Relaxed point defects in HfMoC2 (R3m)

Each is one defect in a periodic cell, named by the atoms that it adds and removes. Nearby atoms may have rearranged, and its site needn't be the most stable one. Unless it was free, the lattice is the bulk crystal's, which may come from another functional.

One interstitial S atom (C32Hf16Mo16S), relaxed in r2SCAN with the lattice free:
65
Lattice="-6.2543 -3.5459 -5.477 0.0563 -7.1894 5.477 -6.3233 3.6507 5.4866" pbc="T T T"
Mo -6.307 -3.46 -2.496
C -6.278 -7.128 -1.262
C -7.9 -4.398 -1.262
C -4.725 -4.438 -1.262
C -9.481 -1.661 -1.284
C -6.339 -1.707 -1.268
C -3.204 -1.745 -1.312
Hf -1.576 -2.664 -0.026
Hf -4.702 -8.037 0.056
Hf -6.298 -5.323 0.052
Hf -3.15 -5.348 0.056
Hf -7.897 -2.612 0.062
Hf -4.741 -2.631 0.06
Hf -9.518 0.093 0.083
C -11.163 -0.904 1.548
C -6.289 -8.916 1.573
C -7.88 -6.21 1.582
C -4.735 -6.226 1.579
C -9.428 -3.516 1.568
C -6.322 -3.51 1.582
C -3.182 -3.535 1.573
C -12.362 -1.822 1.595
C -7.934 -0.803 1.581
C -4.838 -0.802 1.563
S -1.826 -0.748 1.601
Mo -7.867 -8.009 2.937
Mo -4.743 -8.033 2.924
Mo -9.435 -5.293 2.945
Mo -6.327 -5.306 2.924
Mo -3.174 -5.314 2.924
Mo -7.893 -2.622 2.945
Mo -4.756 -2.621 2.937
Mo -6.377 0.071 2.911
Mo -10.869 -2.684 3.025
Mo -1.662 -2.701 2.981
Mo -9.483 0.1 2.977
Mo -3.393 0.156 2.968
C -4.782 -6.198 4.145
C -6.36 1.87 4.107
C -11.003 -6.178 4.195
C -7.889 -6.207 4.181
C -1.595 -6.246 4.165
C -9.404 -3.53 4.242
C -6.328 -3.503 4.181
C -3.196 -3.55 4.209
C -4.807 -0.852 4.193
C -7.91 -0.821 4.195
Hf -3.253 -7.081 5.389
Hf 0.014 -7.197 5.451
Hf -6.334 -7.106 5.507
Hf -1.597 -4.472 5.537
Hf -7.886 -4.406 5.523
Hf -4.772 -4.4 5.507
Hf -3.191 -1.748 5.539
Hf -4.747 0.938 5.475
Hf -6.344 -1.697 5.56
C -6.325 -5.308 7.039
C -3.229 -5.302 7.04
C -6.304 0.226 7.025
C -9.468 -5.296 7.068
C -7.906 -2.591 7.068
C -4.776 -2.62 7.058
Mo -7.912 -4.391 8.396
Mo -4.755 -4.405 8.388
Mo -6.333 -1.73 8.454
